Relaxed surfaces of TaAl3Mo4O20 (P-1)

Miller indices refer to the conventional cell with roughly a = 7.5 Å, b = 7.5 Å, c = 7.6 Å, alpha = 87.6°, beta = 87.6°, gamma = 63.5°. A slab's termination, or an adsorbate's site, needn't be the most stable one. Unless it was free, the lattice is the bulk crystal's, which may come from another functional.

A (112) slab (9 Al, 12 Mo, 60 O and 3 Ta atoms), relaxed in r2SCAN+U with the first 32 atoms held:
84
Lattice="8.0655 0 0 -0.2076 14.5206 0 0 0 24.7399" pbc="T T F"
O 7.846 3.415 9.31
O 7.81 14.464 9.265
O 3.852 1.754 9.567
O 3.679 5.226 9.612
O 3.681 8.811 9.709
O 3.668 12.684 9.783
O 5.97 0.275 10.982
Mo 4.867 1.635 11.008
O 0.01 8.95 11.029
O 5.804 10.289 10.976
O 7.3 12.529 11.043
O 5.892 3.047 11.103
Mo 2.756 5.281 11.126
O 1.717 6.73 11.109
Ta 7.777 7.103 11.121
O 5.772 7.475 11.134
Mo 4.733 8.924 11.117
Al 7.776 10.702 11.053
O 1.596 11.158 11.14
Al 7.673 14.363 11.121
O 0.189 1.676 11.2
Al 7.778 3.503 11.19
O 7.479 5.255 11.214
Mo 2.621 12.57 11.235
O 1.685 3.917 11.267
O 1.518 13.931 11.261
O 3.82 1.521 12.46
O 3.807 5.395 12.534
O 3.809 8.98 12.631
O 3.637 12.451 12.676
O 7.708 10.79 12.933
O 7.536 14.262 12.978
O -0.041 7.059 6.267
O 7.661 10.637 6.376
O 7.742 14.514 6.427
O 7.801 3.616 6.521
O 3.693 3.481 7.284
O 4.002 14.406 7.345
O 2.12 5.635 7.468
O 4.106 7.16 7.465
O 2.019 8.514 7.545
O 3.438 10.79 7.492
O 2.072 1.355 7.6
Mo 0.99 7.044 7.59
Al 3.903 1.644 7.731
O 5.697 2.118 7.711
O 5.66 12.238 7.692
O 1.763 13.011 7.706
Mo 0.714 14.511 7.749
O 5.682 4.998 7.813
Al 3.891 5.304 7.822
O 5.579 9.336 7.82
Mo 6.71 10.735 7.759
Mo 6.783 3.555 7.858
Al 3.75 9.015 7.879
Ta 3.723 12.615 7.864
O -0.041 6.984 9.089
O 7.765 10.86 9.186
O 7.789 3.346 13.056
O 7.53 7.222 13.154
Ta 3.765 1.59 14.379
O 1.91 4.87 14.423
Al 3.739 5.19 14.364
Al 3.596 8.9 14.421
O 1.806 9.206 14.43
Mo 0.705 10.65 14.385
O 5.725 1.194 14.536
O 1.829 1.967 14.55
Mo 0.779 3.47 14.484
O 1.792 12.087 14.532
Al 3.586 12.561 14.512
Mo 6.567 14.215 14.494
O 5.418 12.849 14.643
O 5.47 5.69 14.698
Mo 6.499 7.161 14.653
O 4.051 3.415 14.751
O 3.383 7.045 14.777
O 5.368 8.569 14.775
O 3.279 14.32 14.9
O 3.795 10.724 14.959
O 7.752 10.59 15.722
O 7.604 14.213 15.815
O 7.894 3.567 15.867
O 7.53 7.146 15.976

A (112) slab with H added as an adsorbate (9 Al, 1 H, 12 Mo, 60 O and 3 Ta atoms, net moment 1 μB), relaxed in r2SCAN+U with the first 26 atoms held:
85
Lattice="8.0655 0 0 -0.2076 14.5206 0 0 0 24.7399" pbc="T T F"
O -0.041 7.059 6.265
O 7.661 10.637 6.374
O 7.742 14.514 6.426
O 7.801 3.616 6.519
O 3.693 3.481 7.283
O 4.002 14.406 7.343
O 2.12 5.635 7.467
O 4.106 7.16 7.464
O 2.019 8.514 7.543
O 3.438 10.79 7.49
O 2.072 1.355 7.598
Mo 0.99 7.044 7.589
Al 3.903 1.644 7.73
O 5.697 2.118 7.709
O 5.66 12.238 7.69
O 1.763 13.011 7.705
Mo 0.714 14.511 7.747
O 5.682 4.998 7.812
Al 3.891 5.304 7.821
O 5.579 9.336 7.818
Mo 6.71 10.735 7.757
Mo 6.783 3.555 7.856
Al 3.75 9.015 7.878
Ta 3.723 12.615 7.863
O -0.041 6.984 9.087
O 7.765 10.86 9.185
O 7.798 3.365 9.313
O 7.823 14.496 9.266
O 3.938 1.643 9.588
O 3.659 5.255 9.642
O 3.618 9.009 9.701
O 3.736 12.711 9.764
O 5.756 7.442 10.798
O 5.866 0.168 10.92
O 1.662 11.121 11.035
O 7.299 12.467 11.019
Mo 4.841 1.575 11.101
O 5.829 3.002 11.122
Ta 7.759 7.052 11.086
O 0.014 8.909 11.096
Mo 4.747 8.876 11.054
O 5.816 10.244 11.129
Al 7.797 10.666 11.096
Al 7.574 14.312 11.073
O 0.107 1.609 11.208
Al 7.756 3.445 11.161
O 1.659 3.857 11.16
Mo 2.74 5.203 11.154
O 7.459 5.21 11.174
Mo 2.584 12.573 11.181
O 1.475 13.894 11.224
O 1.708 6.648 11.309
O 3.332 1.636 12.252
O 3.825 5.099 12.558
O 3.842 8.705 12.569
O 3.569 12.561 12.646
O 7.394 14.109 12.908
O 7.827 3.313 13.038
O -0.032 10.852 12.981
O 7.343 7.139 13.08
O 5.532 1.264 13.338
Ta 3.687 1.562 14.127
Mo 6.127 14.256 14.169
Al 3.726 5.055 14.371
Al 3.629 8.72 14.37
Mo 0.733 3.274 14.517
O 1.916 4.631 14.549
Mo 0.87 10.722 14.515
Al 3.76 12.413 14.456
O 5.568 12.561 14.475
O 1.784 1.749 14.561
O 1.884 9.212 14.557
O 4.088 3.246 14.73
O 3.159 6.895 14.68
Mo 6.477 7.007 14.666
O 3.925 10.563 14.735
O 5.428 5.562 14.765
H 2.207 6.867 14.846
O 1.988 12.144 14.782
O 3.875 14.315 14.829
O 5.345 8.386 14.871
O 7.102 0.289 15.554
O 7.824 10.642 15.77
O 7.788 3.381 15.853
O 7.636 6.972 15.891

A (112) slab with H added as an adsorbate (9 Al, 1 H, 12 Mo, 60 O and 3 Ta atoms, net moment 1 μB), relaxed in r2SCAN+U with the first 26 atoms held:
85
Lattice="8.0655 0 0 -0.2076 14.5206 0 0 0 24.7399" pbc="T T F"
O -0.041 7.059 6.265
O 7.661 10.637 6.374
O 7.742 14.514 6.426
O 7.801 3.616 6.519
O 3.693 3.481 7.283
O 4.002 14.406 7.343
O 2.12 5.635 7.467
O 4.106 7.16 7.464
O 2.019 8.514 7.543
O 3.438 10.79 7.49
O 2.072 1.355 7.598
Mo 0.99 7.044 7.589
Al 3.903 1.644 7.73
O 5.697 2.118 7.709
O 5.66 12.238 7.69
O 1.763 13.011 7.705
Mo 0.714 14.511 7.747
O 5.682 4.998 7.812
Al 3.891 5.304 7.821
O 5.579 9.336 7.818
Mo 6.71 10.735 7.757
Mo 6.783 3.555 7.856
Al 3.75 9.015 7.878
Ta 3.723 12.615 7.863
O -0.041 6.984 9.087
O 7.765 10.86 9.185
O 7.751 3.378 9.349
O 7.843 14.488 9.266
O 3.875 1.742 9.574
O 3.677 5.297 9.642
O 3.557 8.983 9.688
O 3.678 12.676 9.782
O 5.728 7.444 10.778
O 5.936 0.228 10.862
O 5.781 10.303 10.91
Mo 4.9 1.615 11.006
Mo 4.75 8.917 10.984
O 7.305 12.498 10.974
Mo 2.752 5.262 11.144
Ta 7.72 7.055 11.071
O -0.017 8.909 11.088
Al 7.739 10.68 11.061
Al 7.592 14.341 11.078
O 1.756 3.851 11.172
O 7.516 5.208 11.201
O 1.609 11.153 11.199
O 5.912 3.016 11.252
Al 7.821 3.429 11.252
O 1.699 6.684 11.271
Mo 2.579 12.588 11.255
O 1.489 13.927 11.269
O 0.173 1.602 11.423
H 0.747 1.536 12.215
O 3.794 1.404 12.404
O 3.914 8.911 12.54
O 3.854 5.286 12.556
O 3.553 12.617 12.731
O 7.643 10.765 12.927
O 7.29 13.975 12.894
O 7.23 7.14 13.088
O 0.027 3.508 13.174
O 1.589 1.453 13.781
O 1.761 9.129 14.18
Al 3.605 5.526 14.316
Al 3.561 8.934 14.307
O 5.472 0.983 14.399
Ta 3.439 1.142 14.363
Mo 0.627 10.527 14.351
Mo 6.394 14.071 14.441
Mo 1.162 3.183 14.512
O 2.067 4.807 14.573
O 1.702 11.955 14.555
Al 3.495 12.411 14.571
Mo 6.375 7.032 14.668
O 5.31 12.664 14.734
O 5.3 5.561 14.83
O 3.283 7.218 14.77
O 5.292 8.475 14.827
O 3.703 10.63 14.954
O 3.078 14.034 15.192
O 3.153 2.642 15.34
O 7.705 10.32 15.702
O 7.496 14.201 15.703
O 0.223 3.01 15.884
O 7.524 7.027 15.884

A (112) slab with H added as an adsorbate (9 Al, 1 H, 12 Mo, 60 O and 3 Ta atoms, net moment 1 μB), relaxed in r2SCAN+U with the first 26 atoms held:
85
Lattice="8.0655 0 0 -0.2076 14.5206 0 0 0 24.7399" pbc="T T F"
O -0.041 7.059 6.265
O 7.661 10.637 6.374
O 7.742 14.514 6.426
O 7.801 3.616 6.519
O 3.693 3.481 7.283
O 4.002 14.406 7.343
O 2.12 5.635 7.467
O 4.106 7.16 7.464
O 2.019 8.514 7.543
O 3.438 10.79 7.49
O 2.072 1.355 7.598
Mo 0.99 7.044 7.589
Al 3.903 1.644 7.73
O 5.697 2.118 7.709
O 5.66 12.238 7.69
O 1.763 13.011 7.705
Mo 0.714 14.511 7.747
O 5.682 4.998 7.812
Al 3.891 5.304 7.821
O 5.579 9.336 7.818
Mo 6.71 10.735 7.757
Mo 6.783 3.555 7.856
Al 3.75 9.015 7.878
Ta 3.723 12.615 7.863
O -0.041 6.984 9.087
O 7.765 10.86 9.185
O 7.793 3.343 9.313
O 7.817 14.505 9.267
O 3.883 1.623 9.578
O 3.652 5.27 9.637
O 3.618 9.032 9.695
O 3.777 12.702 9.773
O 5.76 7.453 10.777
O 5.925 0.189 11.014
Mo 4.865 1.566 11.036
Mo 4.776 8.907 11.024
O 1.681 11.143 11.035
O 7.352 12.463 11.035
O 5.863 2.973 11.147
O 1.702 3.818 11.145
O 7.478 5.202 11.148
Ta 7.758 7.046 11.115
O 0.057 8.89 11.057
O 5.862 10.265 11.077
Al 7.829 10.644 11.068
Al 7.655 14.303 11.084
O 0.145 1.61 11.222
Al 7.809 3.449 11.168
Mo 2.755 5.193 11.161
Mo 2.621 12.582 11.196
O 1.535 13.925 11.161
O 1.711 6.627 11.365
O 3.692 1.454 12.449
O 3.899 5.014 12.498
O 3.886 8.811 12.548
O 3.504 12.585 12.722
O 7.549 14.054 12.906
O 7.873 3.38 13.033
O 0.004 10.703 12.959
O 7.231 7.155 13.079
O 5.714 1.082 14.287
Al 3.898 5.008 14.338
Ta 3.716 1.477 14.37
O 2.048 4.821 14.433
Al 3.76 8.773 14.36
Mo 6.557 14.128 14.406
O 1.786 1.884 14.49
Mo 0.852 3.462 14.471
O 5.724 5.158 14.493
O 1.965 8.997 14.516
Mo 0.869 10.448 14.488
O 4.099 6.926 14.614
Mo 6.196 6.875 14.562
Al 3.601 12.509 14.558
O 5.434 12.746 14.63
O 5.552 8.805 14.749
O 3.866 10.656 14.801
O 1.851 11.922 14.835
O 4.044 3.225 14.905
O 3.306 14.249 15.036
H 6.163 9.457 15.148
O 7.722 10.252 15.667
O 7.572 14.237 15.742
O 7.977 3.562 15.857
O 7.174 6.948 15.919

A (112) slab with H added as an adsorbate (9 Al, 1 H, 12 Mo, 60 O and 3 Ta atoms, net moment 1 μB), relaxed in r2SCAN+U with the first 26 atoms held:
85
Lattice="8.0655 0 0 -0.2076 14.5206 0 0 0 24.7399" pbc="T T F"
O -0.041 7.059 6.265
O 7.661 10.637 6.374
O 7.742 14.514 6.426
O 7.801 3.616 6.519
O 3.693 3.481 7.283
O 4.002 14.406 7.343
O 2.12 5.635 7.467
O 4.106 7.16 7.464
O 2.019 8.514 7.543
O 3.438 10.79 7.49
O 2.072 1.355 7.598
Mo 0.99 7.044 7.589
Al 3.903 1.644 7.73
O 5.697 2.118 7.709
O 5.66 12.238 7.69
O 1.763 13.011 7.705
Mo 0.714 14.511 7.747
O 5.682 4.998 7.812
Al 3.891 5.304 7.821
O 5.579 9.336 7.818
Mo 6.71 10.735 7.757
Mo 6.783 3.555 7.856
Al 3.75 9.015 7.878
Ta 3.723 12.615 7.863
O -0.041 6.984 9.087
O 7.765 10.86 9.185
O 7.815 3.366 9.3
O 7.837 14.508 9.278
O 3.853 1.619 9.571
O 3.657 5.246 9.649
O 3.614 8.998 9.7
O 3.748 12.701 9.771
O 5.77 7.459 10.826
O 5.925 0.213 10.985
Mo 4.861 1.583 11.01
Mo 4.764 8.905 11.041
O 5.829 10.276 11.045
O 7.339 12.492 11.021
O 5.85 3 11.078
Al 7.798 3.463 11.149
Ta 7.78 7.064 11.102
O 0.044 8.913 11.06
Al 7.797 10.671 11.077
O 1.672 11.15 11.096
Al 7.661 14.323 11.099
O 0.147 1.63 11.205
O 1.698 3.838 11.198
Mo 2.768 5.201 11.181
O 7.486 5.219 11.151
Mo 2.629 12.581 11.223
O 1.542 13.927 11.227
O 1.734 6.646 11.338
O 3.725 1.481 12.453
O 3.892 5.061 12.546
O 3.893 8.831 12.58
O 3.592 12.57 12.7
O 7.905 10.786 12.946
O 7.505 14.13 12.92
O 7.761 3.331 13.009
O 7.341 7.16 13.086
O 5.709 1.163 14.372
Ta 3.713 1.51 14.369
Mo 0.753 3.393 14.44
O 1.896 4.782 14.381
Al 3.734 5.043 14.382
Al 3.641 8.823 14.379
Mo 6.563 14.209 14.449
O 1.763 1.869 14.462
O 1.881 9.168 14.483
Mo 0.775 10.601 14.463
Al 3.612 12.505 14.54
O 3.391 6.927 14.652
Mo 6.469 7.012 14.673
O 1.853 12.015 14.708
O 5.441 12.836 14.695
O 5.461 5.533 14.763
O 4.075 10.653 14.825
O 3.989 3.291 14.892
O 5.354 8.413 14.905
O 3.303 14.275 14.989
H 5.015 10.644 15.053
O 7.723 10.489 15.726
O 7.871 3.483 15.826
O 7.609 14.315 15.761
O 7.613 6.976 15.9

A (112) slab with H added as an adsorbate (9 Al, 1 H, 12 Mo, 60 O and 3 Ta atoms, net moment 1 μB), relaxed in r2SCAN+U with the first 26 atoms held:
85
Lattice="8.0655 0 0 -0.2076 14.5206 0 0 0 24.7399" pbc="T T F"
O -0.041 7.059 6.265
O 7.661 10.637 6.374
O 7.742 14.514 6.426
O 7.801 3.616 6.519
O 3.693 3.481 7.283
O 4.002 14.406 7.343
O 2.12 5.635 7.467
O 4.106 7.16 7.464
O 2.019 8.514 7.543
O 3.438 10.79 7.49
O 2.072 1.355 7.598
Mo 0.99 7.044 7.589
Al 3.903 1.644 7.73
O 5.697 2.118 7.709
O 5.66 12.238 7.69
O 1.763 13.011 7.705
Mo 0.714 14.511 7.747
O 5.682 4.998 7.812
Al 3.891 5.304 7.821
O 5.579 9.336 7.818
Mo 6.71 10.735 7.757
Mo 6.783 3.555 7.856
Al 3.75 9.015 7.878
Ta 3.723 12.615 7.863
O -0.041 6.984 9.087
O 7.765 10.86 9.185
O 7.817 3.376 9.3
O 7.826 14.512 9.27
O 3.851 1.618 9.573
O 3.663 5.247 9.652
O 3.614 8.998 9.7
O 3.748 12.696 9.77
O 5.773 7.454 10.805
O 5.926 0.218 10.985
Mo 4.863 1.588 11.009
Mo 4.76 8.889 11.043
O 7.333 12.49 11.013
O 5.848 3.008 11.07
Al 7.801 3.463 11.15
Ta 7.778 7.067 11.097
O 0.043 8.918 11.062
O 5.821 10.265 11.074
Al 7.794 10.672 11.087
O 1.67 11.157 11.12
Al 7.656 14.323 11.089
O 0.147 1.63 11.199
O 1.703 3.844 11.205
Mo 2.769 5.21 11.183
O 7.492 5.22 11.164
Mo 2.623 12.595 11.219
O 1.534 13.938 11.199
O 1.732 6.652 11.326
O 3.739 1.494 12.461
O 3.872 5.1 12.569
O 3.877 8.755 12.573
O 3.587 12.629 12.692
O 7.51 14.105 12.91
O 7.762 3.299 13.006
O 7.903 10.798 12.963
O 7.352 7.178 13.076
O 5.737 1.143 14.366
Ta 3.746 1.524 14.378
O 1.881 4.728 14.424
Al 3.729 5.074 14.404
Al 3.631 8.772 14.374
Mo 6.561 14.165 14.435
O 1.79 1.847 14.47
Mo 0.739 3.341 14.451
O 1.86 9.159 14.478
Mo 0.789 10.626 14.468
Al 3.624 12.536 14.533
O 3.191 6.924 14.702
Mo 6.473 7.057 14.665
O 1.861 12.06 14.703
O 5.443 12.784 14.667
O 5.447 5.599 14.756
H 2.233 6.902 14.831
O 3.871 10.648 14.769
O 4.014 3.308 14.891
O 5.348 8.444 14.87
O 3.336 14.293 15.012
O 7.768 10.521 15.747
O 7.612 14.252 15.744
O 7.849 3.405 15.832
O 7.626 7.024 15.893

A (112) slab (9 Al, 12 Mo, 60 O and 3 Ta atoms), relaxed in r2SCAN+U with the first 26 atoms held:
84
Lattice="8.0655 0 0 -0.2076 14.5206 0 0 0 24.7399" pbc="T T F"
O -0.041 7.059 6.265
O 7.661 10.637 6.374
O 7.742 14.514 6.426
O 7.801 3.616 6.519
O 3.693 3.481 7.283
O 4.002 14.406 7.343
O 2.12 5.635 7.467
O 4.106 7.16 7.464
O 2.019 8.514 7.543
O 3.438 10.79 7.49
O 2.072 1.355 7.598
Mo 0.99 7.044 7.589
Al 3.903 1.644 7.73
O 5.697 2.118 7.709
O 5.66 12.238 7.69
O 1.763 13.011 7.705
Mo 0.714 14.511 7.747
O 5.682 4.998 7.812
Al 3.891 5.304 7.821
O 5.579 9.336 7.818
Mo 6.71 10.735 7.757
Mo 6.783 3.555 7.856
Al 3.75 9.015 7.878
Ta 3.723 12.615 7.863
O -0.041 6.984 9.087
O 7.765 10.86 9.185
O 7.812 3.372 9.304
O 7.828 14.511 9.272
O 3.852 1.622 9.573
O 3.656 5.246 9.649
O 3.611 9.003 9.697
O 3.746 12.696 9.77
O 5.775 7.455 10.795
O 5.924 0.213 10.979
Mo 4.861 1.584 11.011
Mo 4.769 8.896 11.029
O 5.83 10.271 11.05
O 7.335 12.488 11.016
O 5.849 3.001 11.082
Ta 7.779 7.066 11.101
O 0.049 8.914 11.061
Al 7.795 10.669 11.084
O 1.667 11.156 11.122
Al 7.654 14.321 11.091
O 0.143 1.628 11.207
Al 7.8 3.463 11.154
O 1.699 3.837 11.198
Mo 2.77 5.201 11.183
O 7.49 5.219 11.164
Mo 2.621 12.594 11.22
O 1.532 13.938 11.204
O 1.733 6.644 11.341
O 3.732 1.477 12.46
O 3.895 5.058 12.548
O 3.893 8.79 12.562
O 3.585 12.626 12.693
O 7.498 14.103 12.911
O 7.77 3.319 13.014
O 7.895 10.778 12.962
O 7.313 7.184 13.078
O 5.721 1.127 14.379
Ta 3.731 1.508 14.375
Mo 0.758 3.382 14.448
O 1.907 4.766 14.395
Al 3.744 5.039 14.384
Al 3.624 8.791 14.358
O 1.854 9.105 14.446
Mo 6.555 14.156 14.44
O 1.782 1.867 14.476
Mo 0.79 10.578 14.458
Al 3.613 12.527 14.534
O 3.392 6.912 14.653
Mo 6.448 7.062 14.672
O 1.854 12.021 14.698
O 5.432 12.779 14.674
O 5.458 5.567 14.777
O 3.853 10.649 14.777
O 4.017 3.289 14.886
O 5.336 8.469 14.89
O 3.31 14.278 15.009
O 7.772 10.462 15.739
O 7.608 14.242 15.747
O 7.875 3.47 15.833
O 7.601 7.042 15.89
